Relaxed structures: I4/mmm In(101) on Pnma YScO3(001)

10 cells of In(101) on 2 of YScO3(001), with [10-1] along [100]; the film is strained by −0.9% and −4.6% in the plane and +4.5% along its normal. The learned potential PET-MAD placed the film on the substrate, for up to three pairs of terminations. DFT then relaxed up to 6 Å on each side of the interface, with the rest of the substrate held and the rest of the film rigid, and the same atoms of each slab alone.

The strained slab of I4/mmm In(101) alone (In50), relaxed in r2SCAN+rVV10:
50
Lattice="5.7148 0 0 0 15.7767 0 0 0 25.6" pbc="T T F"
In 2.318 0.405 7.09
In 5.177 1.983 7.091
In 2.318 3.56 7.09
In 5.173 5.138 7.089
In 2.311 6.715 7.089
In 5.165 8.293 7.089
In 2.307 9.871 7.091
In 5.165 11.449 7.09
In 2.311 13.026 7.089
In 5.172 14.604 7.089
In 0.591 0.389 9.948
In 3.449 1.966 9.949
In 0.592 3.544 9.949
In 3.45 5.121 9.948
In 0.592 6.699 9.949
In 3.449 8.276 9.949
In 0.591 9.854 9.95
In 3.448 11.432 9.949
In 0.591 13.01 9.949
In 3.449 14.587 9.948
In 4.469 0.391 12.799
In 1.612 1.969 12.799
In 4.469 3.547 12.799
In 1.612 5.124 12.799
In 4.469 6.702 12.799
In 1.612 8.28 12.799
In 4.469 9.857 12.799
In 1.612 11.435 12.799
In 4.469 13.013 12.799
In 1.612 14.59 12.799
In 2.593 0.384 15.579
In 5.451 1.961 15.579
In 2.593 3.539 15.579
In 5.451 5.117 15.579
In 2.593 6.694 15.579
In 5.451 8.272 15.579
In 2.593 9.85 15.579
In 5.451 11.427 15.579
In 2.593 13.005 15.579
In 5.451 14.583 15.579
In 0.721 0.385 18.36
In 3.579 1.963 18.36
In 0.721 3.541 18.36
In 3.579 5.118 18.36
In 0.721 6.696 18.36
In 3.579 8.274 18.36
In 0.721 9.851 18.36
In 3.579 11.429 18.36
In 0.721 13.007 18.36
In 3.579 14.584 18.36
